Relaxed surfaces of HfZr3Si5Se (Cmcm)

Miller indices refer to the conventional cell with roughly a = 3.7 Å, b = 51.6 Å, c = 3.7 Å. A slab's termination, or an adsorbate's site, needn't be the most stable one. Unless it was free, the lattice is the bulk crystal's, which may come from another functional.

A (010) slab (2 Hf, 2 Se, 10 Si and 6 Zr atoms), relaxed in r2SCAN:
20
Lattice="3.6801 0 0 0 3.6933 0 0 0 38.7131" pbc="T T F"
Se 0 2.77 7.411
Zr 1.84 0.923 8.502
Si 0 0.923 10.635
Si 1.84 2.77 10.638
Zr 0 2.77 12.788
Si 1.84 0.923 13.619
Si 0 0.923 15.16
Zr 1.84 2.77 15.843
Hf 0 0.923 17.908
Si 1.84 2.77 18.587
Si 1.84 0.923 20.126
Hf 0 2.77 20.805
Zr 1.84 0.923 22.87
Si 0 2.77 23.553
Si 1.84 2.77 25.094
Zr 0 0.923 25.925
Si 1.84 0.923 28.075
Si 0 2.77 28.078
Zr 1.84 2.77 30.211
Se 0 0.923 31.303

A (131) slab (8 Hf, 8 Se, 40 Si and 24 Zr atoms), relaxed in r2SCAN with the first 31 atoms held:
80
Lattice="5.2138 0 0 -1.3174 26.0882 0 0 0 25.3107" pbc="T T F"
Si 0.654 4.05 10.724
Si 0.645 21.648 10.755
Se 1.953 13.877 10.895
Zr 3.252 22.322 10.857
Zr -0.654 14.86 11.044
Hf 0.645 24.363 11.167
Si 3.252 25.038 11.269
Si 0.654 8.52 11.402
Si 3.261 8.514 11.401
Zr 1.953 19.105 11.688
Si -0.654 19.933 11.814
Si 4.569 5.373 12.243
Zr 1.962 6.202 12.369
Si 0.654 16.793 12.656
Si 3.261 16.786 12.655
Si 0.663 0.269 12.787
Hf 3.27 0.943 12.89
Zr 4.569 10.447 13.012
Zr 0.663 2.985 13.199
Se 1.962 11.43 13.161
Si 3.27 3.659 13.301
Si 3.261 21.257 13.333
Zr 0.654 21.931 13.435
Se -0.645 13.486 13.473
Zr 1.962 14.469 13.622
Hf 3.261 23.973 13.744
Si 0.654 24.647 13.847
Si 0.663 8.123 13.978
Si 3.27 8.13 13.979
Zr -0.645 18.714 14.265
Si 1.962 19.543 14.391
Si 0.562 1.099 7.476
Se 1.939 12.06 7.842
Hf 3.233 1.746 7.865
Si 3.264 4.456 7.995
Si 3.27 22.12 7.992
Zr 0.612 3.731 8.09
Zr 4.542 11.226 8.214
Se -0.66 14.446 8.173
Si 2.107 18.046 8.343
Zr 0.622 22.723 8.352
Si 0.636 25.429 8.396
Hf 3.248 24.808 8.628
Zr 1.951 15.22 8.667
Si 3.216 8.9 8.928
Si 0.652 8.898 8.969
Si 1.923 20.432 8.954
Zr -0.682 19.57 9.19
Si 1.895 5.8 9.425
Zr 4.514 6.532 9.769
Si 3.206 0.629 10.219
Si 0.598 17.186 10.155
Si 3.372 17.174 10.186
Hf 0.613 1.318 10.291
Zr 1.949 10.856 10.49
Zr 3.251 3.367 10.615
Se 4.555 11.904 10.68
Si 1.94 4.919 14.794
Zr 4.576 5.76 14.925
Si 0.721 16.397 15.095
Si 3.157 16.406 15.076
Hf 0.652 0.452 15.437
Zr 1.966 10.119 15.506
Si 1.945 25.968 15.66
Zr 3.298 2.63 15.777
Se 4.57 11.094 15.863
Zr -0.65 14.099 15.993
Zr 3.289 21.49 15.996
Si 0.704 3.146 16.149
Si 0.718 20.867 16.153
Hf 0.66 23.564 16.191
Se 1.958 13.277 16.288
Si 3.267 7.786 16.412
Si 0.694 7.772 16.457
Si 3.314 24.192 16.561
Zr 1.936 18.331 16.704
Si -0.715 16.972 17.015
Zr 1.957 5.434 17.327
Si -0.687 19.3 17.279
Si 4.552 4.528 17.476

A (171) slab (10 Hf, 10 Se, 50 Si and 30 Zr atoms), relaxed in r2SCAN:
100
Lattice="5.2138 0 0 -1.3361 27.3597 0 0 0 26.3994" pbc="T T F"
Si 3.253 23.636 7.389
Si 0.581 1.396 7.747
Se 4.552 13.054 7.766
Zr 0.6 24.21 7.793
Zr 1.946 12.203 7.973
Si 4.562 6.495 8.145
Zr -0.707 20.999 8.139
Si 1.891 21.776 8.057
Hf 3.248 1.952 8.221
Si 0.635 9.752 8.239
Si 3.266 9.745 8.261
Si 0.623 26.86 8.307
Se 1.94 15.109 8.542
Si 0.59 18.486 8.546
Hf 3.234 26.208 8.453
Zr 1.957 7.274 8.641
Si 3.249 18.474 8.588
Si 3.211 4.635 8.656
Zr 0.606 3.963 8.779
Zr -0.668 15.992 9.052
Si 0.643 22.714 9.993
Zr 4.558 11.349 10.145
Zr 3.239 23.39 10.191
Si 3.222 0.442 10.35
Hf 0.633 1.125 10.541
Se 1.949 12.317 10.54
Zr 1.923 20.13 10.451
Si 0.668 8.862 10.567
Si 3.233 8.864 10.573
Si 1.978 5.534 10.666
Si -0.682 20.847 10.756
Hf 0.614 25.35 10.836
Si 0.615 17.648 10.935
Si 3.256 17.643 10.935
Zr 4.563 6.376 11.004
Se -0.66 14.227 11.074
Si 3.232 25.959 11.094
Zr 3.264 3.088 11.205
Si 0.648 3.728 11.448
Zr 1.946 15.165 11.407
Si 3.235 21.894 12.485
Zr 1.952 10.441 12.569
Zr 0.629 22.524 12.694
Si -0.67 27.004 12.838
Se 4.56 11.396 12.864
Zr -0.657 19.237 12.944
Hf 3.279 0.259 13.05
Si 0.645 7.975 13.011
Si 3.273 7.968 13.002
Si 4.565 4.748 13.197
Si 1.948 20.003 13.202
Hf 3.234 24.493 13.35
Si 0.654 16.777 13.389
Si 3.24 16.784 13.398
Zr 1.956 5.515 13.455
Se 1.952 13.356 13.536
Si 0.633 25.108 13.561
Zr 0.67 2.228 13.705
Zr -0.654 14.31 13.83
Si 3.278 2.857 13.915
Zr 4.567 9.586 14.993
Si 0.651 21.023 14.951
Zr 3.248 21.663 15.194
Se 1.959 10.525 15.325
Si 1.945 26.153 15.306
Zr 1.95 18.375 15.396
Si 0.684 7.104 15.464
Si 3.257 7.109 15.465
Si 1.98 3.904 15.644
Hf -0.652 26.761 15.563
Si -0.679 19.218 15.734
Si 0.631 15.89 15.832
Si 3.279 15.887 15.826
Zr 4.589 4.621 15.948
Se 4.563 12.435 15.86
Hf 0.666 23.626 15.859
Si 3.291 24.31 16.049
Zr 3.274 1.362 16.208
Zr 1.954 13.402 16.254
Si 0.656 2.037 16.406
Zr 1.967 8.76 17.348
Zr 0.693 20.789 17.621
Si 3.302 20.117 17.744
Si 3.264 6.278 17.811
Zr -0.658 17.477 17.759
Si 0.709 6.266 17.854
Se 4.572 9.643 17.857
Hf 1.942 25.903 17.947
Si 3.247 15.007 18.139
Si -0.66 25.252 18.093
Si 0.664 15 18.16
Hf 3.264 22.8 18.178
Si 4.621 2.975 18.342
Zr 2.006 3.752 18.261
Si 1.95 18.256 18.254
Zr 4.566 12.549 18.426
Zr 0.698 0.542 18.606
Se 1.961 11.697 18.634
Si 0.718 23.356 18.652
Si 3.26 1.116 19.01

A (151) slab (10 Hf, 10 Se, 50 Si and 30 Zr atoms), relaxed in r2SCAN with the first 38 atoms held:
100
Lattice="5.2138 0 0 1.2801 26.6041 0 0 0 27.3635" pbc="T T F"
Se 4.541 12.932 11.528
Si 3.233 18.319 11.545
Si 5.84 18.313 11.543
Si 0.635 9.568 12.022
Si 3.242 9.562 12.021
Se 1.934 14.949 12.038
Zr 4.541 15.913 12.281
Si 0.645 1.222 12.602
Si 4.55 6.355 12.555
Si 5.84 22.697 12.651
Hf 3.252 1.883 12.769
Zr 1.944 7.167 12.76
Zr 3.233 23.358 12.818
Zr 0.645 3.885 13.275
Zr 1.934 20.076 13.333
Hf 5.84 25.36 13.324
Si 3.252 4.546 13.442
Si 4.541 20.888 13.538
Si 3.233 26.021 13.491
Zr 4.55 11.33 13.812
Se 1.944 12.294 14.055
Si 3.242 17.674 14.071
Si 5.849 17.681 14.072
Si 0.645 8.923 14.548
Si 3.252 8.93 14.55
Se 4.55 14.311 14.565
Zr 1.944 15.274 14.809
Si 3.261 0.583 15.13
Si 1.953 5.716 15.082
Si 3.242 22.058 15.178
Hf 0.654 1.245 15.297
Zr 4.56 6.529 15.288
Zr 5.849 22.719 15.345
Zr 3.261 3.246 15.803
Zr 4.55 19.437 15.86
Hf 3.242 24.721 15.851
Si 0.654 3.907 15.97
Si 5.849 25.383 16.018
Si 0.563 2.532 7.394
Si 4.567 7.629 7.385
Si 5.855 24.007 7.445
Hf 3.228 3.133 7.818
Zr 3.203 24.614 7.805
Zr 1.945 8.383 7.864
Si 3.195 5.833 8.049
Si 1.942 0.695 8.095
Zr 0.597 5.17 8.23
Hf 4.552 0.06 8.304
Si 4.495 22.21 8.277
Zr 1.895 21.417 8.421
Se 1.933 13.473 8.771
Zr 4.542 12.62 9.013
Si 3.187 18.931 9.074
Si 5.853 18.92 9.117
Se 4.538 15.581 9.4
Si 0.645 10.214 9.524
Si 3.221 10.217 9.515
Zr 1.931 16.495 9.829
Si 1.957 6.908 10
Si 3.203 1.812 10.065
Si 3.243 23.307 10.117
Hf 0.614 2.51 10.199
Zr 4.54 7.764 10.233
Zr 5.84 24 10.257
Zr 3.248 4.521 10.712
Hf 3.214 26.009 10.748
Zr 4.524 20.756 10.796
Si 0.628 5.17 10.908
Si 4.549 0.038 10.956
Si 1.923 21.507 11.031
Zr 1.935 11.983 11.323
Si 1.921 20.319 16.118
Zr 1.951 10.724 16.357
Se 4.559 11.675 16.591
Si 3.231 17.039 16.601
Si 5.874 17.037 16.593
Si 0.652 8.304 17.035
Si 3.271 8.304 17.021
Se 1.949 13.604 16.973
Zr 4.554 14.608 17.269
Hf 3.265 0.565 17.774
Zr 2.002 5.83 17.777
Si 4.621 5.069 17.914
Zr 3.287 22.058 17.855
Si 5.896 21.404 18.034
Si 1.941 26.538 17.952
Zr 0.682 2.62 18.269
Zr 1.938 18.811 18.334
Hf 5.865 24.1 18.268
Si 3.259 3.22 18.62
Si 4.545 19.609 18.733
Si 3.317 24.697 18.669
Zr 4.568 10.096 18.784
Si 3.266 16.393 19.007
Si 5.842 16.396 18.985
Se 1.958 11.031 19.211
Si 0.677 7.661 19.365
Si 3.299 7.675 19.356
Zr 1.952 13.98 19.517
Se 4.561 13.141 19.796

A (151) slab (10 Hf, 10 Se, 50 Si and 30 Zr atoms), relaxed in r2SCAN with the first 34 atoms held:
100
Lattice="5.2138 0 0 1.2801 26.6041 0 0 0 27.8975" pbc="T T F"
Zr 4.55 11.33 11.819
Se 1.944 12.294 12.062
Si 3.242 17.674 12.077
Si 5.849 17.681 12.079
Si 0.645 8.923 12.555
Si 3.252 8.93 12.556
Se 4.55 14.311 12.572
Zr 1.944 15.274 12.815
Si 3.261 0.583 13.136
Si 1.953 5.716 13.089
Si 3.242 22.058 13.185
Hf 0.654 1.245 13.303
Zr 4.56 6.529 13.294
Zr 5.849 22.719 13.352
Zr 3.261 3.246 13.809
Zr 4.55 19.437 13.867
Hf 3.242 24.721 13.858
Si 0.654 3.907 13.976
Si 5.849 25.383 14.025
Si 1.944 20.249 14.072
Zr 1.953 10.691 14.346
Se 4.56 11.655 14.589
Si 3.252 17.042 14.606
Si 5.859 17.036 14.605
Si 0.654 8.291 15.084
Si 3.261 8.285 15.082
Se 1.953 13.672 15.099
Zr 4.56 14.636 15.343
Si 4.569 5.078 15.616
Si 5.859 21.42 15.712
Si 1.944 26.548 15.664
Hf 3.27 0.606 15.831
Zr 1.962 5.89 15.822
Zr 3.252 22.08 15.879
Si 0.641 10.084 7.744
Si 3.25 10.115 7.754
Si 3.177 1.91 7.931
Si 1.93 7.066 7.869
Si 3.254 23.374 7.98
Zr 4.538 7.761 8.316
Zr 5.815 23.984 8.339
Hf 0.625 2.508 8.356
Si 4.554 0.067 8.638
Si 0.603 5.214 8.607
Zr 3.212 4.555 8.758
Si 1.894 21.576 8.81
Hf 3.232 26.034 8.84
Zr 4.508 20.785 8.955
Zr 1.951 11.96 9.39
Se 4.559 12.95 9.429
Si 5.804 18.299 9.608
Si 3.251 18.285 9.655
Se 1.947 14.954 9.944
Si 0.643 9.528 10.092
Si 3.239 9.527 10.097
Zr 4.551 15.847 10.371
Si 4.567 6.264 10.522
Si 0.602 1.175 10.6
Hf 3.227 1.873 10.74
Si 5.858 22.672 10.65
Zr 1.939 7.119 10.757
Zr 3.241 23.364 10.792
Zr 0.639 3.88 11.251
Zr 1.927 20.123 11.333
Hf 5.827 25.372 11.282
Si 3.239 4.534 11.437
Si 3.229 26.003 11.491
Si 4.538 20.87 11.565
Zr 0.643 2.597 16.365
Zr 1.948 18.836 16.423
Hf 5.885 24.086 16.418
Si 3.236 3.301 16.51
Si 3.298 24.79 16.553
Si 4.534 19.69 16.658
Zr 4.564 10.075 16.832
Se 1.955 11.082 17.064
Si 3.272 16.414 17.131
Si 5.848 16.418 17.139
Se 4.563 12.969 17.521
Si 0.644 7.668 17.624
Si 3.28 7.659 17.654
Zr 1.954 14 17.802
Zr 4.595 5.174 18.239
Hf 1.941 26.543 18.313
Si 1.987 4.387 18.371
Zr 5.902 21.434 18.395
Si 4.554 25.905 18.498
Si 3.297 20.777 18.574
Zr 3.281 1.978 18.81
Hf 3.266 23.472 18.797
Zr 4.553 18.187 18.874
Zr 1.96 9.6 19.136
Si 0.623 2.586 19.175
Si 5.932 24.069 19.222
Si 1.947 18.982 19.282
Si 3.243 15.768 19.534
Si 5.881 15.766 19.558
Se 4.566 10.253 19.754
Zr 4.565 13.372 20.045
Se 1.96 12.497 20.303

A (131) slab (8 Hf, 8 Se, 40 Si and 24 Zr atoms), relaxed in r2SCAN:
80
Lattice="5.2138 0 0 -1.3174 26.0882 0 0 0 24.8804" pbc="T T F"
Si 1.965 6.528 7.399
Zr 4.555 7.321 7.805
Si 3.173 1.476 7.887
Si 3.206 17.966 8.147
Se 4.541 12.468 8.237
Si 0.586 17.998 8.171
Hf 0.621 2.099 8.271
Si 0.593 4.814 8.252
Si 0.645 22.478 8.424
Zr 3.21 4.178 8.47
Zr 1.935 11.677 8.604
Se 1.931 14.642 8.593
Zr 3.222 23.093 8.732
Si 3.225 25.796 8.775
Zr -0.677 15.631 8.94
Hf 0.625 25.196 9.035
Si 0.62 9.309 9.285
Si 3.251 9.305 9.298
Si -0.701 20.689 9.307
Zr 1.916 19.976 9.526
Si 4.561 6.061 10.091
Zr 1.932 6.923 10.226
Si 3.255 17.58 10.533
Si 0.603 1.009 10.641
Si 0.629 17.574 10.552
Hf 3.229 1.692 10.685
Zr 4.547 11.249 10.907
Zr 0.647 3.745 11.018
Si 3.235 4.397 11.145
Se 1.941 12.236 11.102
Si 3.286 22.012 11.148
Zr 0.652 22.719 11.228
Se -0.664 14.242 11.267
Zr 1.944 15.238 11.388
Hf 3.226 24.765 11.535
Si 0.631 25.409 11.689
Si 0.645 8.889 11.791
Si 3.241 8.898 11.795
Zr -0.649 19.547 12.067
Si 1.945 20.347 12.208
Si 1.952 5.741 12.673
Zr 4.546 6.541 12.814
Si 0.656 17.191 13.085
Si 3.251 17.2 13.089
Si 3.266 0.68 13.191
Hf 0.671 1.324 13.346
Zr 1.952 10.85 13.492
Se 4.56 11.847 13.613
Zr 3.244 3.369 13.652
Si 0.61 4.076 13.732
Si 0.662 21.691 13.736
Se 1.956 13.852 13.778
Zr 3.249 22.343 13.862
Zr -0.65 14.839 13.974
Hf 0.667 24.396 14.196
Si 3.293 25.079 14.239
Si 0.641 8.508 14.347
Si 3.267 8.514 14.329
Zr 1.964 19.165 14.654
Si -0.664 20.028 14.789
Zr 1.98 6.112 15.354
Si 4.597 5.399 15.573
Si 0.646 16.783 15.583
Si 3.277 16.78 15.596
Hf 3.271 0.892 15.846
Zr 4.574 10.457 15.941
Si 0.672 0.292 16.105
Zr 0.674 2.995 16.148
Se 1.965 11.446 16.288
Zr 1.961 14.411 16.277
Zr 0.686 21.91 16.411
Si 3.251 3.61 16.457
Se -0.645 13.621 16.643
Si 3.303 21.274 16.628
Hf 3.275 23.99 16.609
Si 0.69 8.122 16.733
Si 3.31 8.09 16.709
Si 0.723 24.612 16.993
Zr -0.658 18.768 17.075
Si 1.931 19.561 17.481

A (111) slab (8 Hf, 8 Se, 40 Si and 24 Zr atoms), relaxed in r2SCAN:
80
Lattice="5.2138 0 0 1.2988 25.8264 0 0 0 24.9923" pbc="T T F"
Si 5.874 21.633 7.636
Si 3.231 17.236 7.799
Si 5.817 17.239 7.807
Si 3.174 25.019 7.759
Zr 3.225 22.32 7.862
Hf 5.847 24.31 8.018
Si 1.987 5.708 8.063
Zr 4.58 6.565 8.387
Se 4.562 11.77 8.356
Se 1.95 13.964 8.528
Si 4.503 19.963 8.694
Zr 1.957 11.007 8.787
Zr 4.554 14.969 8.79
Si 3.27 0.762 8.961
Zr 1.91 19.321 8.998
Si 0.618 4.083 9.084
Hf 0.663 1.296 9.305
Zr 3.236 3.493 9.356
Si 0.643 8.703 9.662
Si 3.278 8.703 9.681
Si 3.273 17.045 10.211
Si 5.847 17.045 10.224
Si 3.29 21.503 10.391
Zr 5.871 22.214 10.418
Hf 3.225 24.277 10.482
Si 5.816 24.963 10.549
Si 4.597 5.532 10.775
Zr 1.962 6.411 10.82
Zr 4.57 10.788 11.114
Se 1.963 11.79 11.225
Se 4.567 13.799 11.232
Zr 1.961 14.802 11.266
Zr 4.571 19.147 11.554
Si 1.956 19.951 11.624
Hf 3.258 1.263 11.834
Si 0.661 0.605 11.871
Zr 0.674 3.33 11.923
Si 3.262 3.996 11.987
Si 0.671 8.52 12.203
Si 3.266 8.53 12.206
Si 3.262 16.912 12.79
Si 5.881 16.902 12.786
Si 5.885 21.435 13.005
Zr 3.26 22.101 13.07
Si 3.273 24.827 13.121
Hf 5.89 24.168 13.159
Si 1.978 5.48 13.368
Zr 4.576 6.285 13.439
Zr 1.973 10.63 13.726
Se 4.58 11.632 13.76
Se 1.971 13.642 13.767
Zr 4.577 14.644 13.879
Zr 1.972 19.021 14.173
Si 4.551 19.9 14.217
Si 3.331 0.468 14.443
Hf 0.709 1.154 14.51
Zr 3.276 3.218 14.574
Si 0.644 3.929 14.601
Si 0.66 8.387 14.781
Si 3.301 8.387 14.768
Si 3.291 16.729 15.33
Si 5.869 16.729 15.312
Zr 5.911 21.939 15.637
Hf 3.27 24.136 15.687
Si 3.316 21.349 15.908
Zr 2.023 6.111 15.994
Si 5.878 24.67 16.032
Zr 4.594 10.463 16.202
Zr 1.977 14.424 16.205
Si 4.644 5.469 16.299
Se 1.984 11.468 16.464
Se 4.585 13.662 16.636
Zr 4.568 18.866 16.605
Si 1.946 19.724 16.929
Hf 3.3 1.122 16.974
Zr 0.708 3.112 17.13
Si 0.76 0.413 17.233
Si 0.703 8.196 17.194
Si 3.33 8.193 17.185
Si 3.274 3.799 17.356

A (151) slab (10 Hf, 10 Se, 50 Si and 30 Zr atoms), relaxed in r2SCAN:
100
Lattice="5.2138 0 0 1.2801 26.6041 0 0 0 27.1611" pbc="T T F"
Se 4.565 16.108 7.438
Si 1.874 6.721 7.694
Si 3.42 10.362 7.729
Si 3.134 1.825 7.9
Si 3.26 23.351 8.016
Si 1.586 9.015 8.077
Zr 1.949 16.69 8.079
Hf 0.587 2.438 8.321
Zr 4.388 7.826 8.319
Zr 5.813 23.957 8.374
Si 0.456 5.098 8.541
Si 4.53 0.02 8.64
Zr 3.106 4.456 8.704
Si 1.905 21.564 8.835
Hf 3.21 25.993 8.84
Zr 4.514 20.834 8.977
Zr 2.001 11.908 9.468
Se 4.619 12.848 9.45
Si 5.839 18.429 9.619
Si 3.271 18.411 9.662
Se 1.97 14.91 9.959
Si 3.311 9.58 10.093
Si 0.578 9.542 10.228
Zr 4.57 15.955 10.305
Si 4.532 6.246 10.443
Si 0.577 1.146 10.582
Hf 3.201 1.838 10.717
Zr 1.921 7.144 10.672
Si 5.869 22.672 10.7
Zr 3.248 23.354 10.836
Zr 0.611 3.857 11.178
Hf 5.818 25.362 11.292
Si 3.202 4.513 11.378
Zr 1.938 20.159 11.424
Si 3.22 25.996 11.495
Si 4.545 20.904 11.623
Zr 4.559 11.365 11.874
Se 1.959 12.308 12.116
Si 3.256 17.734 12.083
Si 5.86 17.728 12.104
Se 4.561 14.309 12.529
Si 0.655 8.877 12.579
Si 3.236 8.886 12.586
Zr 1.944 15.309 12.803
Si 1.93 5.693 13.017
Si 3.254 0.582 13.134
Zr 4.546 6.484 13.218
Hf 0.651 1.22 13.284
Si 3.261 22.086 13.266
Zr 5.865 22.739 13.41
Zr 3.245 3.226 13.751
Si 0.635 3.88 13.895
Zr 4.565 19.481 13.943
Hf 3.245 24.746 13.877
Si 5.856 25.383 14.027
Si 1.966 20.272 14.144
Zr 1.952 10.656 14.359
Se 4.549 11.656 14.632
Si 3.241 17.089 14.582
Si 5.875 17.08 14.575
Se 1.937 13.658 15.045
Si 0.64 8.232 15.078
Si 3.251 8.237 15.057
Zr 4.551 14.6 15.287
Si 4.565 5.061 15.538
Zr 1.958 5.806 15.737
Si 1.957 26.573 15.666
Si 5.908 21.452 15.783
Hf 3.292 0.603 15.87
Zr 3.286 22.108 15.984
Zr 0.649 2.611 16.325
Hf 5.91 24.127 16.445
Si 3.241 3.294 16.461
Zr 1.975 18.821 16.489
Si 3.319 24.819 16.579
Si 4.578 19.72 16.718
Zr 4.541 10.01 16.856
Si 3.319 16.423 16.934
Si 5.799 16.386 17.068
Se 1.927 11.055 17.202
Si 3.271 7.536 17.542
Si 0.625 7.554 17.499
Se 4.491 13.118 17.711
Zr 1.895 14.058 17.693
Zr 4.596 5.132 18.184
Si 1.992 4.402 18.326
Hf 1.966 26.577 18.321
Zr 6.004 21.509 18.457
Si 4.58 25.946 18.521
Si 3.441 20.868 18.62
Zr 3.297 2.009 18.787
Zr 4.723 18.139 18.842
Hf 3.31 23.528 18.84
Si 0.637 2.614 19.145
Zr 1.947 9.276 19.082
Si 2.31 16.951 19.084
Si 5.976 24.14 19.261
Si 5.69 15.603 19.432
Si 2.022 19.244 19.467
Se 4.545 9.857 19.723

A (111) slab (8 Hf, 8 Se, 40 Si and 24 Zr atoms), relaxed in r2SCAN:
80
Lattice="5.2138 0 0 1.2988 25.8264 0 0 0 25.8368" pbc="T T F"
Si 0.673 8.787 7.77
Si 3.277 8.81 7.781
Si 5.915 21.644 8.048
Si 3.195 25.048 8.174
Zr 3.244 22.357 8.277
Hf 5.872 24.328 8.438
Si 1.963 5.745 8.456
Zr 4.576 6.587 8.73
Se 4.582 11.945 8.849
Se 1.966 14.11 8.902
Zr 1.979 10.932 9.007
Si 4.513 20.091 9.216
Si 3.284 0.78 9.386
Zr 4.568 14.827 9.406
Si 0.625 4.1 9.518
Zr 1.916 19.356 9.485
Hf 0.677 1.314 9.744
Zr 3.235 3.515 9.781
Si 0.667 8.67 10.176
Si 3.274 8.672 10.188
Si 3.241 17.029 10.521
Si 5.874 17.027 10.55
Si 3.272 21.523 10.827
Zr 5.871 22.218 10.831
Hf 3.236 24.291 10.887
Si 5.827 24.975 10.969
Si 4.596 5.533 11.19
Zr 1.968 6.416 11.255
Zr 4.58 10.791 11.481
Se 1.971 11.781 11.564
Se 4.569 13.775 11.747
Zr 1.959 14.791 11.741
Zr 4.565 19.152 11.955
Si 1.957 19.938 12.052
Si 0.664 0.609 12.301
Hf 3.265 1.262 12.262
Zr 0.665 3.329 12.348
Si 3.263 4.003 12.41
Si 0.674 8.514 12.752
Si 3.28 8.53 12.75
Si 3.26 16.917 13.085
Si 5.867 16.902 13.087
Si 5.885 21.429 13.427
Zr 3.269 22.103 13.489
Si 3.269 24.822 13.536
Hf 5.883 24.17 13.575
Si 1.977 5.494 13.785
Zr 4.583 6.279 13.882
Zr 1.975 10.641 14.096
Se 4.578 11.656 14.09
Se 1.963 13.651 14.273
Zr 4.568 14.641 14.356
Zr 1.966 19.016 14.582
Si 4.551 19.899 14.647
Si 3.32 0.457 14.868
Hf 0.697 1.141 14.95
Zr 3.277 3.214 15.006
Si 0.662 3.909 15.01
Si 0.693 8.403 15.316
Si 3.273 8.405 15.287
Si 5.873 16.76 15.649
Si 3.267 16.762 15.661
Zr 5.912 21.917 16.056
Hf 3.257 24.117 16.093
Si 3.309 21.332 16.319
Zr 2.017 6.075 16.352
Zr 4.58 10.604 16.431
Si 5.863 24.652 16.451
Si 4.635 5.341 16.621
Zr 1.955 14.5 16.83
Se 1.968 11.322 16.935
Se 4.565 13.487 16.988
Zr 4.571 18.845 17.107
Hf 3.276 1.104 17.399
Si 1.971 19.687 17.381
Zr 0.69 3.075 17.56
Si 0.739 0.384 17.663
Si 3.232 3.788 17.789
Si 3.26 16.645 18.067
Si 5.87 16.622 18.056

A (130) slab (6 Hf, 6 Se, 30 Si and 18 Zr atoms), relaxed in r2SCAN with the first 24 atoms held:
60
Lattice="3.6933 0 0 0 26.3776 0 0 0 27.02" pbc="T T F"
Zr 0.923 19.184 11.548
Se 2.77 11.594 11.805
Zr 2.77 3.05 11.859
Si 2.77 21.506 12.045
Si 0.923 5.219 12.323
Zr 2.77 14.6 12.449
Hf 2.77 24.191 12.62
Si 2.77 8.132 12.946
Si 0.923 16.705 12.899
Hf 0.923 0.646 13.226
Zr 0.923 10.237 13.397
Si 2.77 19.618 13.523
Si 0.923 3.332 13.801
Se 0.923 13.243 14.04
Zr 0.923 21.787 13.987
Zr 2.77 5.653 14.297
Si 0.923 24.473 14.562
Si 0.923 7.753 14.747
Si 2.77 16.314 14.697
Si 2.77 25.971 14.882
Zr 0.923 18.414 15.147
Se 2.77 10.824 15.404
Zr 2.77 2.28 15.457
Si 2.77 20.736 15.644
Si 2.77 17.7 7.657
Zr 0.923 19.876 8.063
Se 2.77 12.466 8.152
Si 2.77 22.086 8.247
Zr 2.77 15.247 9.001
Hf 2.77 25.016 9.102
Si 0.923 17.401 9.267
Si 2.77 8.874 9.468
Hf 0.923 1.306 9.671
Zr 0.923 11.155 9.762
Si 2.77 20.403 9.916
Si 0.923 4.248 10.138
Zr 0.923 22.549 10.308
Se 0.923 13.975 10.512
Zr 2.77 6.415 10.717
Si 0.923 25.218 10.965
Si 0.923 8.561 11.067
Si 2.77 17.059 11.145
Si 2.77 0.368 11.295
Si 0.923 4.482 15.951
Zr 2.77 13.68 16.088
Si 0.923 15.915 16.303
Hf 2.77 23.438 16.254
Si 2.77 7.398 16.637
Hf 0.923 26.224 16.844
Zr 0.923 9.546 16.88
Si 2.77 19.021 17.234
Si 0.923 2.554 17.391
Zr 0.923 21.014 17.514
Se 0.923 12.405 17.705
Zr 2.77 4.869 17.938
Si 0.923 7.174 18.256
Si 0.923 23.662 18.327
Si 2.77 25.157 18.642
Zr 2.77 1.518 18.992
Si 0.923 3.422 19.558
